Crystal record: Au3VS2Te2 (Cmm2)

This crystal was derived from Cu3VS2Te2 (Cmm2; itself a constructed crystal) by replacing Cu by Au.

r2SCAN: meta-GGA DFT (our DFT code), gave the structure
HSE06: hybrid DFT (our DFT code), at the r2SCAN geometry

Computing times, on virtual CPUs of a shared AMD EPYC server
Method | k-points | One run
r2SCAN (our DFT code) | 4×4×4 | 37 s on 1 CPU
SCAN (VASP) | 4×4×4 | not given
mBEEF (VASP) | 4×4×4 | not given
M06 (VASP) | 2×2×2 | not given
HSE06 (our DFT code) | 2×2×2 | 37 s on 1 CPU
One run is the wall time to compute the 8-atom cell from scratch, at fixed geometry with those k-points, plus any analysis of its bands, orbitals and charges, which differs between methods.

Spin-orbit coupling is left out of the properties listed below, though the crystal holds Te. The formation energy's elemental references include the S8 molecule. For the thermal conductivity, force constants were fitted to randomly displaced supercells, with k-meshes of their own, for the phonons' Boltzmann equation with three-phonon, four-phonon and isotope scattering. The crystal is perfect, ordered and at its 0 K volume, and conduction and scattering by electrons are left out. With r2SCAN or PBEsol, half of about 90 measured crystals came within a fifth and nine in ten within a factor of 2, not counting the softest and most anharmonic, for which no value is given. Heat that tunnels between modes is added, by Wigner's formula. A random alloy can conduct several times less than an ordered one, and tens of times less if its masses differ widely. A learned potential lacks long-range dipole forces, and is typically 10 to 25% from DFT.

{"space_group": "Cmm2 (No. 35)", "abc_angstrom": [8.241, 8.847, 5.999], "angles": [90, 90, 90], "sites": [["S", "4e", 0, 0.2055, 0.7374], ["V", "2a", 0, 0, 0.5233], ["Au", "2a", 0, 0, 0.0265], ["Au", "4c", 0.25, 0.25, 0.5212], ["Te", "4d", 0.2687, 0, 0.2684]]}

At 0 K, r2SCAN finds no imaginary vibration at the zone centre.

Method | Band gap (eV) | Formation energy (eV/atom) | Volume per atom (Å³) | Mean lattice thermal conductivity at 300 K (W/(m K))
r2SCAN | 0.54 | −0.282 | 27.34 | 1.04
HSE06 | 0.94 | n/a | n/a | n/a

In r2SCAN the gap is indirect; the valence edge is mainly Te p and Au d; the conduction edge is mainly V d. M06 typically makes a semiconductor's gap 0.5 eV too wide. The hybrid M06 in the program VASP disagrees on the band gap, giving 1.67 eV. The machine-learned potential PET-MAD-S 1.6 disagrees on the mean lattice thermal conductivity at 300 K, giving 0.72 W/(m K).